Relaxed surfaces of Er2Pt9Ga3 (I4/mmm)

Miller indices refer to the conventional cell with roughly a = 4.1 Å, c = 53.5 Å. A slab's termination, or an adsorbate's site, needn't be the most stable one. Unless it was free, the lattice is the bulk crystal's, which may come from another functional.

A (001) slab (4 Er, 6 Ga and 18 Pt atoms), relaxed in RPBE:
28
Lattice="4.1524 0 0 0 4.1524 0 0 0 42.3013" pbc="T T F"
Ga 0 0 7.96
Pt 2.076 0 9.343
Pt 0 2.076 9.343
Pt 0 0 11.449
Er 2.076 2.076 11.388
Pt 2.076 0 13.597
Pt 0 2.076 13.597
Ga 0 0 15.219
Ga 2.076 2.076 15.322
Pt 2.076 0 16.94
Pt 0 2.076 16.94
Er 0 0 19.11
Pt 2.076 2.076 19.095
Pt 2.076 0 21.151
Pt 0 2.076 21.151
Er 0 0 23.191
Pt 2.076 2.076 23.206
Pt 2.076 0 25.361
Pt 0 2.076 25.361
Ga 2.076 2.076 26.979
Ga 0 0 27.083
Pt 2.076 0 28.704
Pt 0 2.076 28.704
Pt 0 0 30.852
Er 2.076 2.076 30.913
Pt 2.076 0 32.958
Pt 0 2.076 32.958
Ga 0 0 34.341

A (001) slab with O added as an adsorbate (8 Er, 12 Ga, 1 O and 36 Pt atoms), relaxed in RPBE with the first 50 atoms held:
57
Lattice="4.1524 4.1524 0 -4.1524 4.1524 0 0 0 42.3013" pbc="T T F"
Ga 0 0 6.71
Ga 0 4.152 6.71
Pt 0 2.076 8.093
Pt -2.076 4.152 8.093
Pt 2.076 4.152 8.093
Pt 0 6.229 8.093
Er -2.076 2.076 10.138
Er 2.076 2.076 10.138
Pt 0 0 10.199
Pt 0 4.152 10.199
Pt 0 2.076 12.347
Pt -2.076 4.152 12.347
Pt 2.076 4.152 12.347
Pt 0 6.229 12.347
Ga 0 0 13.969
Ga 0 4.152 13.969
Ga -2.076 2.076 14.072
Ga 2.076 2.076 14.072
Pt 0 2.076 15.69
Pt -2.076 4.152 15.69
Pt 2.076 4.152 15.69
Pt 0 6.229 15.69
Pt -2.076 2.076 17.845
Pt 2.076 2.076 17.845
Er 0 0 17.86
Er 0 4.152 17.86
Pt 0 2.076 19.901
Pt -2.076 4.152 19.901
Pt 2.076 4.152 19.901
Pt 0 6.229 19.901
Er 0 0 21.941
Er 0 4.152 21.941
Pt -2.076 2.076 21.956
Pt 2.076 2.076 21.956
Pt 0 2.076 24.111
Pt -2.076 4.152 24.111
Pt 2.076 4.152 24.111
Pt 0 6.229 24.111
Ga -2.076 2.076 25.729
Ga 2.076 2.076 25.729
Ga 0 0 25.833
Ga 0 4.152 25.833
Pt 0 2.076 27.454
Pt -2.076 4.152 27.454
Pt 2.076 4.152 27.454
Pt 0 6.229 27.454
Pt 0 0 29.602
Pt 0 4.152 29.602
Er -2.076 2.076 29.663
Er 2.076 2.076 29.663
Pt 0 2.074 31.473
Pt -2.073 4.151 31.737
Pt 2.073 4.151 31.737
Pt 0 6.227 31.857
Ga 0 0.326 33.26
Ga 0 3.809 33.271
O 0 2.065 34.116

A (001) slab with O added as an adsorbate (8 Er, 12 Ga, 1 O and 36 Pt atoms), relaxed in RPBE with the first 50 atoms held:
57
Lattice="4.1524 4.1524 0 -4.1524 4.1524 0 0 0 42.3013" pbc="T T F"
Ga 0 0 6.71
Ga 0 4.152 6.71
Pt 0 2.076 8.093
Pt -2.076 4.152 8.093
Pt 2.076 4.152 8.093
Pt 0 6.229 8.093
Er -2.076 2.076 10.138
Er 2.076 2.076 10.138
Pt 0 0 10.199
Pt 0 4.152 10.199
Pt 0 2.076 12.347
Pt -2.076 4.152 12.347
Pt 2.076 4.152 12.347
Pt 0 6.229 12.347
Ga 0 0 13.969
Ga 0 4.152 13.969
Ga -2.076 2.076 14.072
Ga 2.076 2.076 14.072
Pt 0 2.076 15.69
Pt -2.076 4.152 15.69
Pt 2.076 4.152 15.69
Pt 0 6.229 15.69
Pt -2.076 2.076 17.845
Pt 2.076 2.076 17.845
Er 0 0 17.86
Er 0 4.152 17.86
Pt 0 2.076 19.901
Pt -2.076 4.152 19.901
Pt 2.076 4.152 19.901
Pt 0 6.229 19.901
Er 0 0 21.941
Er 0 4.152 21.941
Pt -2.076 2.076 21.956
Pt 2.076 2.076 21.956
Pt 0 2.076 24.111
Pt -2.076 4.152 24.111
Pt 2.076 4.152 24.111
Pt 0 6.229 24.111
Ga -2.076 2.076 25.729
Ga 2.076 2.076 25.729
Ga 0 0 25.833
Ga 0 4.152 25.833
Pt 0 2.076 27.454
Pt -2.076 4.152 27.454
Pt 2.076 4.152 27.454
Pt 0 6.229 27.454
Pt 0 0 29.602
Pt 0 4.152 29.602
Er -2.076 2.076 29.663
Er 2.076 2.076 29.663
Pt -0.012 2.002 31.665
Pt -2.151 4.14 31.665
Pt 2.124 4.141 31.71
Pt -0.011 6.277 31.71
Ga -0.023 4.129 32.955
Ga 4.076 4.076 33.361
O 0.628 0.628 34.768

A (001) slab (8 Er, 12 Ga and 36 Pt atoms), relaxed in RPBE with the first 50 atoms held:
56
Lattice="4.1524 4.1524 0 -4.1524 4.1524 0 0 0 42.3013" pbc="T T F"
Ga 0 0 6.71
Ga 0 4.152 6.71
Pt 0 2.076 8.093
Pt -2.076 4.152 8.093
Pt 2.076 4.152 8.093
Pt 0 6.229 8.093
Er -2.076 2.076 10.138
Er 2.076 2.076 10.138
Pt 0 0 10.199
Pt 0 4.152 10.199
Pt 0 2.076 12.347
Pt -2.076 4.152 12.347
Pt 2.076 4.152 12.347
Pt 0 6.229 12.347
Ga 0 0 13.969
Ga 0 4.152 13.969
Ga -2.076 2.076 14.072
Ga 2.076 2.076 14.072
Pt 0 2.076 15.69
Pt -2.076 4.152 15.69
Pt 2.076 4.152 15.69
Pt 0 6.229 15.69
Pt -2.076 2.076 17.845
Pt 2.076 2.076 17.845
Er 0 0 17.86
Er 0 4.152 17.86
Pt 0 2.076 19.901
Pt -2.076 4.152 19.901
Pt 2.076 4.152 19.901
Pt 0 6.229 19.901
Er 0 0 21.941
Er 0 4.152 21.941
Pt -2.076 2.076 21.956
Pt 2.076 2.076 21.956
Pt 0 2.076 24.111
Pt -2.076 4.152 24.111
Pt 2.076 4.152 24.111
Pt 0 6.229 24.111
Ga -2.076 2.076 25.729
Ga 2.076 2.076 25.729
Ga 0 0 25.833
Ga 0 4.152 25.833
Pt 0 2.076 27.454
Pt -2.076 4.152 27.454
Pt 2.076 4.152 27.454
Pt 0 6.229 27.454
Pt 0 0 29.602
Pt 0 4.152 29.602
Er -2.076 2.076 29.663
Er 2.076 2.076 29.663
Pt 0 2.077 31.712
Pt -2.076 4.152 31.711
Pt 2.076 4.152 31.711
Pt 0 6.23 31.708
Ga 0 4.155 33.087
Ga 0 8.303 33.083

A (001) slab with CO added as an adsorbate (1 C, 8 Er, 12 Ga, 1 O and 36 Pt atoms), relaxed in RPBE with the first 50 atoms held:
58
Lattice="4.1524 4.1524 0 -4.1524 4.1524 0 0 0 42.3013" pbc="T T F"
Ga 0 0 6.71
Ga 0 4.152 6.71
Pt 0 2.076 8.093
Pt -2.076 4.152 8.093
Pt 2.076 4.152 8.093
Pt 0 6.229 8.093
Er -2.076 2.076 10.138
Er 2.076 2.076 10.138
Pt 0 0 10.199
Pt 0 4.152 10.199
Pt 0 2.076 12.347
Pt -2.076 4.152 12.347
Pt 2.076 4.152 12.347
Pt 0 6.229 12.347
Ga 0 0 13.969
Ga 0 4.152 13.969
Ga -2.076 2.076 14.072
Ga 2.076 2.076 14.072
Pt 0 2.076 15.69
Pt -2.076 4.152 15.69
Pt 2.076 4.152 15.69
Pt 0 6.229 15.69
Pt -2.076 2.076 17.845
Pt 2.076 2.076 17.845
Er 0 0 17.86
Er 0 4.152 17.86
Pt 0 2.076 19.901
Pt -2.076 4.152 19.901
Pt 2.076 4.152 19.901
Pt 0 6.229 19.901
Er 0 0 21.941
Er 0 4.152 21.941
Pt -2.076 2.076 21.956
Pt 2.076 2.076 21.956
Pt 0 2.076 24.111
Pt -2.076 4.152 24.111
Pt 2.076 4.152 24.111
Pt 0 6.229 24.111
Ga -2.076 2.076 25.729
Ga 2.076 2.076 25.729
Ga 0 0 25.833
Ga 0 4.152 25.833
Pt 0 2.076 27.454
Pt -2.076 4.152 27.454
Pt 2.076 4.152 27.454
Pt 0 6.229 27.454
Pt 0 0 29.602
Pt 0 4.152 29.602
Er -2.076 2.076 29.663
Er 2.076 2.076 29.663
Pt 0 2.082 31.705
Pt -2.071 4.153 31.705
Pt 2.071 4.153 31.705
Pt 0 6.223 31.705
Ga 0 0 33.066
Ga 0 4.153 33.112
C 0 0.006 35.145
O 0 0.013 36.296

A (001) slab with CO added as an adsorbate (1 C, 8 Er, 12 Ga, 1 O and 36 Pt atoms), relaxed in RPBE with the first 50 atoms held:
58
Lattice="4.1524 4.1524 0 -4.1524 4.1524 0 0 0 42.3013" pbc="T T F"
Ga 0 0 6.71
Ga 0 4.152 6.71
Pt 0 2.076 8.093
Pt -2.076 4.152 8.093
Pt 2.076 4.152 8.093
Pt 0 6.229 8.093
Er -2.076 2.076 10.138
Er 2.076 2.076 10.138
Pt 0 0 10.199
Pt 0 4.152 10.199
Pt 0 2.076 12.347
Pt -2.076 4.152 12.347
Pt 2.076 4.152 12.347
Pt 0 6.229 12.347
Ga 0 0 13.969
Ga 0 4.152 13.969
Ga -2.076 2.076 14.072
Ga 2.076 2.076 14.072
Pt 0 2.076 15.69
Pt -2.076 4.152 15.69
Pt 2.076 4.152 15.69
Pt 0 6.229 15.69
Pt -2.076 2.076 17.845
Pt 2.076 2.076 17.845
Er 0 0 17.86
Er 0 4.152 17.86
Pt 0 2.076 19.901
Pt -2.076 4.152 19.901
Pt 2.076 4.152 19.901
Pt 0 6.229 19.901
Er 0 0 21.941
Er 0 4.152 21.941
Pt -2.076 2.076 21.956
Pt 2.076 2.076 21.956
Pt 0 2.076 24.111
Pt -2.076 4.152 24.111
Pt 2.076 4.152 24.111
Pt 0 6.229 24.111
Ga -2.076 2.076 25.729
Ga 2.076 2.076 25.729
Ga 0 0 25.833
Ga 0 4.152 25.833
Pt 0 2.076 27.454
Pt -2.076 4.152 27.454
Pt 2.076 4.152 27.454
Pt 0 6.229 27.454
Pt 0 0 29.602
Pt 0 4.152 29.602
Er -2.076 2.076 29.663
Er 2.076 2.076 29.663
Pt 0 2.076 31.707
Pt -2.077 4.153 31.708
Pt 2.076 4.152 31.708
Pt 0 6.229 31.708
Ga -0.001 0 33.084
Ga -0.001 4.152 33.084
C 1.045 2.076 37.138
O -2.012 6.229 37.453
